Relaxed crystal structures

Mg10P4N13F (Cm), relaxed in r2SCAN+rVV10:
{"group": "Cm", "cell": {"a": 5.701, "b": 23.186, "c": 4.631, "beta": 90.01}, "sites": [["Mg", "2a", 0.834, 0, 0.98], ["Mg", "2a", 0.1826, 0, 0.4815], ["N", "2a", 0.177, 0, 0.9517], ["F", "2a", 0.7784, 0, 0.447], ["Mg", "4b", 0.3185, 0.0769, 0.9845], ["Mg", "4b", 0.6526, 0.0816, 0.4896], ["N", "4b", 0.3, 0.0875, 0.4445], ["N", "4b", 0.6901, 0.084, 0.9461], ["P", "4b", 0.1556, 0.1457, 0.513], ["P", "4b", 0.83, 0.1442, 0.0113], ["N", "4b", 0.0989, 0.1468, 0.8689], ["N", "4b", 0.8842, 0.1453, 0.369], ["N", "4b", 0.2942, 0.205, 0.441], ["N", "4b", 0.6835, 0.2025, 0.9406], ["Mg", "4b", 0.3237, 0.2147, 0.9826], ["Mg", "4b", 0.6556, 0.2137, 0.4818]]}

Mg5P2ON6 (Cmc21), relaxed in r2SCAN+rVV10:
{"group": "Cmc2_1", "cell": {"a": 22.848, "b": 5.658, "c": 4.686}, "sites": [["Mg", "4a", 0, 0.1598, 0], ["Mg", "8b", 0.0762, 0.3316, 0.4889], ["Mg", "8b", 0.2135, 0.3333, 0.4843], ["P", "8b", 0.1436, 0.1631, 0.0088], ["O", "4a", 0, 0.1846, 0.4364], ["N", "8b", 0.0836, 0.3051, 0.9398], ["N", "8b", 0.1445, 0.1084, 0.3633], ["N", "8b", 0.2033, 0.3051, 0.9364]]}

Mg8SbP3N12 (Cm), relaxed in r2SCAN+rVV10:
{"group": "Cm", "cell": {"a": 5.713, "b": 9.834, "c": 9.758, "beta": 89.82}, "sites": [["Sb", "2a", 0.1698, 0, 0.2483], ["P", "2a", 0.8456, 0, 0.5173], ["P", "2a", 0.1616, 0, 0.7616], ["P", "2a", 0.8261, 0, -0.0039], ["N", "2a", 0.1198, 0, 0.4526], ["N", "2a", 0.8523, 0, 0.1699], ["N", "2a", 0.11, 0, 0.9351], ["N", "2a", 0.8905, 0, 0.6886], ["N", "4b", 0.3365, 0.1647, 0.208], ["N", "4b", 0.7043, 0.1391, 0.4776], ["N", "4b", 0.3011, 0.1397, 0.7241], ["N", "4b", 0.697, 0.1394, 0.9549], ["Mg", "4b", 0.3409, 0.1647, 0.5115], ["Mg", "4b", 0.6761, 0.1615, 0.2564], ["Mg", "4b", 0.3422, 0.1708, 0.99], ["Mg", "4b", 0.6658, 0.163, 0.7473]]}

MgAl4O2N4H2 (P-3m1), relaxed in r2SCAN+rVV10:
{"group": "P-3m1", "cell": {"a": 3.094, "c": 15.245}, "sites": [["Mg", "1a", 0, 0, 0], ["O", "2d", "1/3", "2/3", 0.0719], ["Al", "2d", "1/3", "2/3", 0.1828], ["N", "2c", 0, 0, 0.2314], ["Al", "2c", 0, 0, 0.3496], ["N", "2d", "1/3", "2/3", 0.3949], ["H", "2d", "1/3", "2/3", 0.4619]]}

MgAl2ON2HF (P-3m1), relaxed in r2SCAN+rVV10:
{"group": "P-3m1", "cell": {"a": 3.089, "c": 19.978}, "sites": [["Mg", "1a", 0, 0, 0], ["O", "2d", "1/3", "2/3", 0.0549], ["Al", "2d", "1/3", "2/3", 0.1397], ["N", "2c", 0, 0, 0.1766], ["Al", "2c", 0, 0, 0.267], ["N", "2d", "1/3", "2/3", 0.3012], ["H", "2d", "1/3", "2/3", 0.3523], ["F", "2d", "1/3", "2/3", 0.5462], ["Mg", "1b", 0, 0, 0.5]]}

MgF2 (P-3m1), relaxed in r2SCAN+rVV10:
{"group": "P-3m1", "cell": {"a": 3.057, "c": 4.305}, "sites": [["Mg", "1a", 0, 0, 0], ["F", "2d", "1/3", "2/3", 0.2166]]}

Mg9(CN2)7(OH)2F2 (P-3m1), relaxed in r2SCAN+rVV10:
{"group": "P-3m1", "cell": {"a": 3.219, "c": 42.898}, "sites": [["C", "1a", 0, 0, 0], ["N", "2c", 0, 0, 0.0285], ["Mg", "2d", "1/3", "2/3", 0.055], ["N", "2d", "1/3", "2/3", 0.9185], ["C", "2d", "1/3", "2/3", 0.89], ["N", "2d", "1/3", "2/3", 0.8615], ["Mg", "2c", 0, 0, 0.165], ["N", "2d", "1/3", "2/3", 0.1916], ["C", "2d", "1/3", "2/3", 0.2201], ["N", "2d", "1/3", "2/3", 0.2485], ["Mg", "2d", "1/3", "2/3", 0.7249], ["N", "2c", 0, 0, 0.3016], ["C", "2c", 0, 0, 0.3301], ["N", "2c", 0, 0, 0.3586], ["Mg", "2d", "1/3", "2/3", 0.3852], ["O", "2d", "1/3", "2/3", 0.5913], ["H", "2d", "1/3", "2/3", 0.569], ["F", "2d", "1/3", "2/3", 0.5202], ["Mg", "1b", 0, 0, 0.5]]}

Mg10Al3O4(NH)2(CN2)8F (R3m), relaxed in r2SCAN+rVV10:
{"group": "R3m", "cell": {"a": 3.216, "c": 160.473}, "sites": [["F", "3a", 0, 0, 0], ["Al", "3a", 0, 0, 0.3333], ["O", "3a", 0, 0, 0.344], ["O", "3a", 0, 0, 0.3226], ["Mg", "3a", 0, 0, 0.0174], ["Mg", "3a", 0, 0, 0.9825], ["N", "3a", 0, 0, 0.6911], ["N", "3a", 0, 0, 0.6421], ["C", "3a", 0, 0, 0.6988], ["C", "3a", 0, 0, 0.6345], ["N", "3a", 0, 0, 0.7064], ["N", "3a", 0, 0, 0.6269], ["Mg", "3a", 0, 0, 0.3801], ["Mg", "3a", 0, 0, 0.2865], ["N", "3a", 0, 0, 0.0539], ["N", "3a", 0, 0, 0.946], ["C", "3a", 0, 0, 0.0615], ["C", "3a", 0, 0, 0.9384], ["N", "3a", 0, 0, 0.0691], ["N", "3a", 0, 0, 0.9308], ["Mg", "3a", 0, 0, 0.7429], ["Mg", "3a", 0, 0, 0.5904], ["N", "3a", 0, 0, 0.4166], ["N", "3a", 0, 0, 0.25], ["C", "3a", 0, 0, 0.4243], ["C", "3a", 0, 0, 0.2423], ["N", "3a", 0, 0, 0.4319], ["N", "3a", 0, 0, 0.2347], ["Mg", "3a", 0, 0, 0.1056], ["Mg", "3a", 0, 0, 0.8943], ["N", "3a", 0, 0, 0.7794], ["N", "3a", 0, 0, 0.5539], ["C", "3a", 0, 0, 0.787], ["C", "3a", 0, 0, 0.5463], ["N", "3a", 0, 0, 0.7946], ["N", "3a", 0, 0, 0.5386], ["Mg", "3a", 0, 0, 0.4684], ["Mg", "3a", 0, 0, 0.1982], ["O", "3a", 0, 0, 0.1417], ["O", "3a", 0, 0, 0.8582], ["Al", "3a", 0, 0, 0.1523], ["Al", "3a", 0, 0, 0.8476], ["N", "3a", 0, 0, 0.4897], ["N", "3a", 0, 0, 0.177], ["H", "3a", 0, 0, 0.496], ["H", "3a", 0, 0, 0.1706]]}

Mg11(CN2)9(OH)2Cl2 (P-3m1), relaxed in r2SCAN+rVV10:
{"group": "P-3m1", "cell": {"a": 3.269, "c": 53.445}, "sites": [["C", "1a", 0, 0, 0], ["N", "2c", 0, 0, 0.0229], ["Mg", "2d", "1/3", "2/3", 0.044], ["N", "2d", "1/3", "2/3", 0.935], ["C", "2d", "1/3", "2/3", 0.9121], ["N", "2d", "1/3", "2/3", 0.8892], ["Mg", "2c", 0, 0, 0.1319], ["N", "2d", "1/3", "2/3", 0.1529], ["C", "2d", "1/3", "2/3", 0.1758], ["N", "2d", "1/3", "2/3", 0.1987], ["Mg", "2d", "1/3", "2/3", 0.7802], ["N", "2c", 0, 0, 0.2408], ["C", "2c", 0, 0, 0.2637], ["N", "2c", 0, 0, 0.2866], ["Mg", "2d", "1/3", "2/3", 0.3077], ["N", "2d", "1/3", "2/3", 0.6713], ["C", "2d", "1/3", "2/3", 0.6484], ["N", "2d", "1/3", "2/3", 0.6255], ["Mg", "2c", 0, 0, 0.3957], ["O", "2d", "1/3", "2/3", 0.4142], ["H", "2d", "1/3", "2/3", 0.4321], ["Cl", "2d", "1/3", "2/3", 0.528], ["Mg", "1b", 0, 0, 0.5]]}

Mg11Al2O2(NH)2(CN2)9Cl2 (P-3m1), relaxed in r2SCAN+rVV10:
{"group": "P-3m1", "cell": {"a": 3.237, "c": 58.851}, "sites": [["C", "1a", 0, 0, 0], ["N", "2c", 0, 0, 0.0208], ["Mg", "2d", "1/3", "2/3", 0.04], ["N", "2d", "1/3", "2/3", 0.9407], ["C", "2d", "1/3", "2/3", 0.9199], ["N", "2d", "1/3", "2/3", 0.8992], ["Mg", "2c", 0, 0, 0.1201], ["N", "2d", "1/3", "2/3", 0.1394], ["C", "2d", "1/3", "2/3", 0.1601], ["N", "2d", "1/3", "2/3", 0.1809], ["Mg", "2d", "1/3", "2/3", 0.7998], ["N", "2c", 0, 0, 0.2194], ["C", "2c", 0, 0, 0.2402], ["N", "2c", 0, 0, 0.261], ["Mg", "2d", "1/3", "2/3", 0.2802], ["N", "2d", "1/3", "2/3", 0.7005], ["C", "2d", "1/3", "2/3", 0.6797], ["N", "2d", "1/3", "2/3", 0.659], ["Mg", "2c", 0, 0, 0.3602], ["O", "2d", "1/3", "2/3", 0.3784], ["Al", "2d", "1/3", "2/3", 0.4072], ["N", "2c", 0, 0, 0.4181], ["H", "2c", 0, 0, 0.4355], ["Cl", "2d", "1/3", "2/3", 0.4744], ["Mg", "1b", 0, 0, 0.5]]}
